Tetragonal CaMg2H6 from first principles

CaMg2H6 was derived from SrMg2H6 (P4/mmm; itself a constructed crystal) by replacing Sr by Ca.

How was it computed?
Structure relaxed by HSE06 in our DFT code. Relaxed separately: r2SCAN (our DFT code) and AM05+SOC (VASP).

Computing times, on virtual CPUs of a shared AMD EPYC server
Method | k-points | One run
HSE06 (our DFT code) | 7×7×3 | 33 s on 1 CPU
r2SCAN (our DFT code) | 7×7×3 | 12 s on 1 CPU
AM05+SOC (VASP) | 7×7×3 | not given
LAK (VASP) | 7×7×3 | not given
PBE0 (VASP) | 4×4×2 | not given
RPA@r2SCAN (VASP) | n/a | not given
HSE06+BSE (VASP) | 11×11×5 | not given
One run is the wall time to compute the 9-atom cell from scratch, at fixed geometry with those k-points, plus any analysis of its bands, orbitals and charges, which differs between methods. Semilocal runs correct the energies, forces and stresses of PBE0 (VASP) for a coarse k-mesh, and a single run's time leaves them out. The time of a method with +BSE in its name includes its semilocal bands and screening, but not the run whose gap it borrows. The RPA's time for a cell covers about twenty starts of its program, on the primitive cell and several k-meshes, which count as one run.

Where are the atoms?
The crystal is tetragonal (P4/mmm). Its primitive cell in fractional coordinates:
a, b, c = 3.691, 3.691, 7.794 Å; α, β, γ = 90°, 90°, 90°
H 0.5 0.5 0
H 0.5 0.5 0.5
H 0 0.5 0.2019
H 0 0.5 0.7981
H 0.5 0 0.2019
H 0.5 0 0.7981
Mg 0.5 0.5 0.2684
Mg 0.5 0.5 0.7316
Ca 0 0 0

Mg has 6 H at 1.80 to 2.09 Å.

What does the calculation predict?
Property | HSE06 | r2SCAN | AM05+SOC
Band gap (eV) | 3.44 | 2.88 | 2.24
Formation energy (eV/atom) | −0.349 | −0.392 | n/a
Volume per atom (Å³) | 11.79 | 11.74 | 11.76
Harmonic-mean electron mass (m_e) | n/a | 0.508 | n/a
Harmonic-mean hole mass (m_e) | n/a | 0.61 | n/a
Highest TO phonon at Γ (cm⁻¹) | 1773 | 1773 | 1719

In HSE06 the gap is direct. Excitons were added by the Bethe-Salpeter equation (HSE06+BSE, in VASP), on r2SCAN bands moved rigidly to the gap of HSE06. The equation's k-mesh and limited bands can put its refractive index 5% off, or 10% near the absorption edge. HSE06's gap is often 1 to 3 eV too narrow in a wide-gap crystal, and about 1 eV in a thin film, which puts the excitons too low by as much, and an index up to 15% too high. In HSE06+BSE, the mean refractive index at 589 nm is 2.11. The cohesive energies that follow leave out zero-point motion and spin-orbit coupling. Auxiliary-field quantum Monte Carlo (AFQMC, in our DFT code with VASP) gives a cohesive energy of 2.50 ± 0.05 eV/atom at the HSE06 geometry, while PBEsol gives 2.50, r2SCAN gives 2.56, Hartree-Fock gives 1.90 and the RPA on Hartree-Fock's orbitals gives 2.39.

What is known of its stability?
At 0 K, HSE06 finds no imaginary vibration at the zone centre, though the machine-learned potential PET-OMAD-S finds it unstable, with imaginary vibration in a supercell of 36 atoms (down to 124i cm⁻¹). The RPA's numerical error is about 5 meV per atom in a crystal with a clear gap and 15 in one without, or at times three times that, so it doesn't resolve smaller differences. In RPA@r2SCAN (VASP), at the HSE06 geometry, this crystal's formation energy from the elements is −0.389 eV/atom.